Relaxed structures from a DFT study of these cases:
- bis(ethylcyclopentadienyl)ruthenium adsorbed on a full inhibitor layer of butanal (bound by butanal + H* → C4H9O*; 3.0 per nm²) on hydroxylated monoclinic ZrO2(-111), with 4.5 bridging OH per nm²
- the reaction [C4H8O]H* + Ru(EtCp)2 → [C4H8O]Ru(EtCp)* + EtCpH (Ru(EtCp)2 = bis(ethylcyclopentadienyl)ruthenium) at a full inhibitor layer of butanal (bound by butanal + H* → C4H9O*; 3.0 per nm²) on hydroxylated monoclinic ZrO2(-111), with 4.5 bridging OH per nm²
- the reaction O-H* + Ru(EtCp)2 → O-Ru(EtCp)* + EtCpH (Ru(EtCp)2 = bis(ethylcyclopentadienyl)ruthenium) at a full inhibitor layer of butanal (bound by butanal + H* → C4H9O*; 3.0 per nm²) on hydroxylated monoclinic ZrO2(-111), with 4.5 bridging OH per nm²
- bis(ethylcyclopentadienyl)ruthenium adsorbed on a full inhibitor layer of butanal (bound by butanal + H* → C4H9O*; 3.0 per nm²), less one molecule per cell, on hydroxylated monoclinic ZrO2(-111), with 4.5 bridging OH per nm²
- the reaction O-H* + Ru(EtCp)2 → O-Ru(EtCp)* + EtCpH (Ru(EtCp)2 = bis(ethylcyclopentadienyl)ruthenium) at a full inhibitor layer of butanal (bound by butanal + H* → C4H9O*; 3.0 per nm²), less one molecule per cell, on hydroxylated monoclinic ZrO2(-111), with 4.5 bridging OH per nm²
- the reaction [C4H8O]H* + Ru(EtCp)2 → [C4H8O]Ru(EtCp)* + EtCpH (Ru(EtCp)2 = bis(ethylcyclopentadienyl)ruthenium) at a full inhibitor layer of butanal (bound by butanal + H* → C4H9O*; 3.0 per nm²), less one molecule per cell, on hydroxylated monoclinic ZrO2(-111), with 4.5 bridging OH per nm²

They can include metastable forms and reference structures, such as a clean host or a free molecule. Learned potentials proposed many of the starting structures, and made any amorphous part.

A slab (C19H44O81RuZr36), relaxed in r2SCAN+rVV10 with the first 45 atoms held:
181
Lattice="11.9703 0 0 -4.9808 11.1149 0 0 0 32.5" pbc="T T F"
H 0.136 2.003 6.001
H 6.455 5.707 6.001
H 0.808 9.414 6
H 7.439 2.711 6.131
H 1.79 6.416 6.131
H -3.862 10.115 6.135
O -0.314 2.757 6.399
O 6.005 6.461 6.4
O 0.357 10.167 6.4
O 7.946 3.331 6.665
O 2.297 7.037 6.664
O -3.355 10.739 6.665
O 10.665 0.424 7.316
O 5.014 4.129 7.315
O -0.636 7.834 7.316
O 4.149 0.677 7.63
O 8.146 0.699 7.563
Zr 9.684 2.355 7.648
O -1.501 4.382 7.631
O 2.496 4.404 7.561
Zr 4.033 6.059 7.648
O -3.155 8.109 7.562
O 4.819 8.087 7.63
Zr -1.617 9.764 7.648
Zr 3.741 2.632 8.046
Zr -1.91 6.337 8.046
Zr 4.411 10.042 8.046
Zr 6.226 0.108 8.101
Zr 0.575 3.813 8.1
Zr 6.894 7.518 8.101
O 1.751 2.014 8.175
O 8.07 5.719 8.178
O 2.42 9.424 8.178
Zr 0.501 0.4 8.405
Zr 6.821 4.106 8.405
Zr 1.17 7.811 8.405
O 5.89 2.14 8.743
O 0.24 5.845 8.743
O 6.559 9.55 8.743
O -0.659 2.231 9.026
O 5.661 5.936 9.027
O 0.01 9.641 9.027
O 8.57 3.07 9.241
O 2.919 6.775 9.241
O -2.731 10.48 9.241
O 3.796 3.034 9.984
O -1.842 6.738 9.983
O 4.477 10.453 9.976
O 6.676 0.188 10.306
O 1.036 3.899 10.31
O 7.353 7.598 10.316
O 0.25 0.323 10.537
O 6.567 4.037 10.542
O 0.911 7.724 10.547
Zr 6.222 9.448 10.843
Zr 5.545 2.049 10.864
Zr -0.091 5.73 10.85
O 4.246 0.465 11.01
O -1.41 4.165 10.986
O 4.918 7.875 11.004
Zr -0.263 2.332 11.145
Zr 6.04 6.046 11.182
Zr 0.405 9.743 11.164
Zr 8.621 3.552 11.255
Zr 2.969 7.273 11.26
Zr -2.671 10.982 11.256
O 4.101 5.451 11.45
O 9.769 1.734 11.473
O -1.548 9.139 11.459
Zr 8.412 0.163 11.565
Zr 2.787 3.863 11.598
Zr -2.872 7.568 11.566
O 1.798 1.882 11.889
O 8.119 5.576 11.889
O 2.468 9.296 11.875
O 7.308 2.003 12.054
O 1.658 5.699 12.096
O -3.991 9.409 12.076
O -1.167 6.541 12.447
O 5.166 10.271 12.42
O 4.523 2.911 12.45
O -0.134 2.992 13.134
O 6.157 6.586 13.218
O 0.496 10.266 13.168
O 8.992 3.66 13.45
O 3.346 7.392 13.41
O -2.274 11.091 13.417
O 8.134 0.108 13.682
O 2.456 3.783 13.719
O -3.191 7.497 13.698
O 0.19 0.269 13.916
Zr 7.866 5.478 14.007
O 0.845 7.632 14.009
Zr 1.567 1.779 14.056
O 6.56 3.953 14.104
Zr 2.203 9.174 14.051
Zr -3.574 9.548 14.244
Zr 7.722 2.096 14.318
Zr 2.085 5.829 14.294
Zr 5.25 10.792 14.336
Zr 4.584 3.351 14.445
Zr -1.089 7.04 14.374
O 5.78 1.478 14.616
Zr -1.215 3.624 14.651
Zr -0.583 11.033 14.714
O 0.17 5.275 14.834
Zr 4.999 7.377 14.751
O 6.511 8.996 14.825
O 9.827 1.667 14.949
O 4.121 5.338 14.882
O -1.568 9.007 14.977
O 4.032 9.25 15.043
O 3.344 1.802 15.12
O -2.328 5.456 15.132
O 0.388 2.6 15.73
O 1.096 10.015 15.706
O 6.854 6.443 15.89
O -3.358 10.843 15.931
O 2.446 7.136 15.951
H 7.483 7.175 15.969
H 0.123 1.836 16.255
O 7.702 2.712 16.259
H 0.887 9.372 16.39
O 5.464 3.447 16.659
H 5.485 4.407 16.824
H 3.557 1.004 16.943
O 4.557 7.153 16.861
O 3.656 0.037 17.023
C 3.147 7.05 17.136
C -2.695 10.633 17.103
H 6.135 0.879 17.18
C 6.752 2.903 17.201
H -2.533 9.564 17.303
H 11.543 0.094 17.402
H 3.004 6.059 17.604
H 0.647 7.744 17.558
H 2.831 9.103 17.554
C 6.433 1.612 17.933
H 7.081 3.685 17.887
H 8.511 1.095 18.035
Ru 6.106 6.675 18.005
H 1.597 1.271 18.117
C 2.688 8.152 18.079
H 7.028 9.752 18.22
C 1.546 0.182 18.253
C 7.078 10.846 18.298
C 1.226 7.948 18.469
H 5.586 1.767 18.612
H 0.621 10.031 18.608
C 7.645 1.091 18.707
H 7.47 0.048 18.978
H 8.28 5.018 18.988
H -2.423 7.408 18.96
H 3.325 8.168 18.969
H 1.138 7.036 19.071
C 0.612 9.125 19.216
H -2.927 11.066 19.196
C 7.456 5.634 19.317
H 5.698 4.224 19.393
H -3.34 8.849 19.378
C 11.321 0.202 19.54
C 6.092 5.223 19.511
H -0.429 8.925 19.473
H 5.308 10.961 19.543
H 11.294 1.293 19.592
C 7.547 7.025 19.577
H 8.232 2.917 19.749
C -3.16 7.811 19.662
C 5.336 6.368 19.939
C 6.227 7.48 19.948
C 7.947 1.887 19.971
H 1.154 9.335 20.142
H 4.284 6.379 20.179
H 5.965 8.503 20.183
H 8.766 1.442 20.539
H 6.828 10.958 20.452
H 7.072 1.924 20.626
C -2.613 7.765 21.094
H -1.709 8.366 21.195
H -2.379 6.74 21.386
H -3.356 8.148 21.796
